Relaxed crystal structures

CoSn8 (P-62m), relaxed in r2SCAN+rVV10:
{"group": "P-62m", "cell": {"a": 8.008, "c": 4.006}, "sites": [["Co", "1a", 0, 0, 0], ["Sn", "2d", "1/3", "2/3", 0.5], ["Sn", "3f", 0.3485, 0, 0], ["Sn", "3g", 0.7712, 0, 0.5]]}

La3Co2Sn7 (Cmmm), relaxed in r2SCAN+rVV10:
{"group": "Cmmm", "cell": {"a": 4.598, "b": 27.566, "c": 4.613}, "sites": [["La", "2a", 0, 0, 0], ["La", "4j", 0, 0.3154, 0.5], ["Co", "4i", 0, 0.1272, 0], ["Sn", "2c", 0.5, 0, 0.5], ["Sn", "4i", 0, 0.2175, 0], ["Sn", "4i", 0, 0.4095, 0], ["Sn", "4j", 0, 0.0905, 0.5]]}

NdCo4Sn6 (I-42m), relaxed in r2SCAN+rVV10:
{"group": "I-42m", "cell": {"a": 6.664, "c": 9.336}, "sites": [["Nd", "2a", 0, 0, 0], ["Co", "8i", 0.168, 0.168, 0.4221], ["Sn", "4c", 0, 0.5, 0], ["Sn", "8i", 0.1796, 0.1796, 0.7043]]}

Er2CoSn6 (Cmmm), relaxed in r2SCAN+rVV10:
{"group": "Cmmm", "cell": {"a": 4.264, "b": 22.563, "c": 4.353}, "sites": [["Er", "4i", 0, 0.177, 0], ["Co", "2c", 0.5, 0, 0.5], ["Sn", "4i", 0, 0.4326, 0], ["Sn", "4j", 0, 0.0685, 0.5], ["Sn", "4j", 0, 0.2943, 0.5]]}

CoSn3 (Cmce), relaxed in r2SCAN+rVV10:
{"group": "Cmce", "cell": {"a": 16.978, "b": 6.226, "c": 6.237}, "sites": [["Co", "8d", 0.0794, 0, 0], ["Sn", "8f", 0, 0.1627, 0.338], ["Sn", "16g", 0.1653, 0.1914, 0.6931]]}

CoSn3 (Cmce), relaxed in LDA:
{"group": "Cmce", "cell": {"a": 16.627, "b": 6.136, "c": 6.154}, "sites": [["Co", "8d", 0.0798, 0, 0], ["Sn", "8f", 0, 0.1636, 0.3363], ["Sn", "16g", 0.1651, 0.183, 0.6827]]}

Co2Sn13 (P-1), relaxed in r2SCAN+rVV10:
{"group": "P-1", "cell": {"a": 6.809, "b": 6.878, "c": 8.942, "alpha": 65.87, "beta": 87.73, "gamma": 85.3}, "sites": [["Co", "2i", 0.0998, 0.9623, 0.2646], ["Sn", "1a", 0, 0, 0], ["Sn", "2i", 0.0346, 0.3594, 0.1712], ["Sn", "2i", 0.2286, 0.244, 0.6634], ["Sn", "2i", 0.229, 0.9173, 0.5406], ["Sn", "2i", 0.2304, 0.5812, 0.3327], ["Sn", "2i", 0.407, 0.5151, 0.8186], ["Sn", "2i", 0.438, 0.074, 0.1363]]}

LaCoSn2 (P4/nmm), relaxed in r2SCAN+rVV10:
{"group": "P4/nmm", "origin": 2, "cell": {"a": 4.432, "c": 9.645}, "sites": [["La", "2c", 0.25, 0.25, 0.2557], ["Co", "2c", 0.25, 0.25, 0.8458], ["Sn", "2a", 0.75, 0.25, 0], ["Sn", "2c", 0.25, 0.25, 0.584]]}

Pr2CoSn4 (Amm2), relaxed in r2SCAN+rVV10:
{"group": "Amm2", "cell": {"a": 4.491, "b": 4.519, "c": 17.358}, "sites": [["Pr", "2a", 0, 0, 0], ["Pr", "2b", 0.5, 0, 0.2086], ["Co", "2a", 0, 0, 0.7961], ["Sn", "2a", 0, 0, 0.3613], ["Sn", "2a", 0, 0, 0.653], ["Sn", "2b", 0.5, 0, 0.5437], ["Sn", "2b", 0.5, 0, 0.8601]]}

CoSn (P6/mmm), relaxed in r2SCAN+rVV10:
{"group": "P6/mmm", "cell": {"a": 5.225, "c": 4.176}, "sites": [["Co", "3f", 0.5, 0, 0], ["Sn", "1a", 0, 0, 0], ["Sn", "2d", "1/3", "2/3", 0.5]]}
